Computed properties of Na2MgCl2Br2 (Cmmm)

This crystal was derived from Li2MgCl2Br2 (Cmmm; itself a constructed crystal) by replacing Li by Na.

PBEsol: plane-wave DFT (Quantum ESPRESSO), gave the structure
HSE06: hybrid DFT (VASP), relaxed for itself
SevenNet-0+D3(BJ): machine-learned potential, relaxed for itself
r2SCAN: meta-GGA DFT (GPAW), relaxed for itself

Computing times, on virtual CPUs of a shared Intel Xeon server
Method | k-points | One run
PBEsol (Quantum ESPRESSO) | 4×4×7 | 5.1 min on 2 CPUs
r2SCAN (GPAW) | 4×4×7 | not given
HSE06 (VASP) | 3×3×4 | not given
SevenNet-0+D3(BJ) | n/a | under 1 s on 1 CPU
One run is the wall time to compute the 7-atom cell from scratch, at fixed geometry with those k-points, plus any analysis of its bands, orbitals and charges, which differs between methods. Semilocal runs correct the energies, forces and stresses of HSE06 (VASP) for a coarse k-mesh, and a single run's time leaves them out.

The formation energy's elemental references include the Br2 molecule. The HSE06 k-mesh is coarse, which can put its gap about 0.05 eV off.

The crystal is orthorhombic (Cmmm). Its primitive cell in POSCAR format:
Na2MgCl2Br2
1.0
3.9462 -5.864 0
3.9462 5.864 0
0 0 3.8742
Na Mg Cl Br
2 1 2 2
Direct
0 0.5 0
0.5 0 0
0.5 0.5 0.5
0.7141 0.2859 0.5
0.2859 0.7141 0.5
0.264 0.264 0
0.736 0.736 0

Na has 2 Br at 2.93 and 4 Cl at 2.80 Å; Mg has 4 Br at 2.69 and 2 Cl at 2.51 Å.

Property | PBEsol | HSE06 | SevenNet-0+D3(BJ) | r2SCAN
Band gap (eV) | 4.52 | 5.80 | n/a | 5.40
Formation energy (eV/atom) | −1.783 | −1.844 | −1.902 | −2.005
Volume per atom (Å³) | 25.61 | 26.32 | 24.76 | 25.65
Bulk modulus (GPa) | 18 | n/a | 21 | 20
Harmonic-mean electron mass (m_e) | n/a | 0.357 | n/a | n/a
Shear modulus (GPa) | 11 | n/a | 12 | 13
Debye temperature from elasticity (K) | 224 | n/a | 233 | 241

In PBEsol the gap is nearly direct; the valence edge is mainly Br p.

At 0 K, r2SCAN finds no imaginary vibration at the zone centre, though SevenNet-0+D3(BJ) finds a vibration that is very soft or unstable.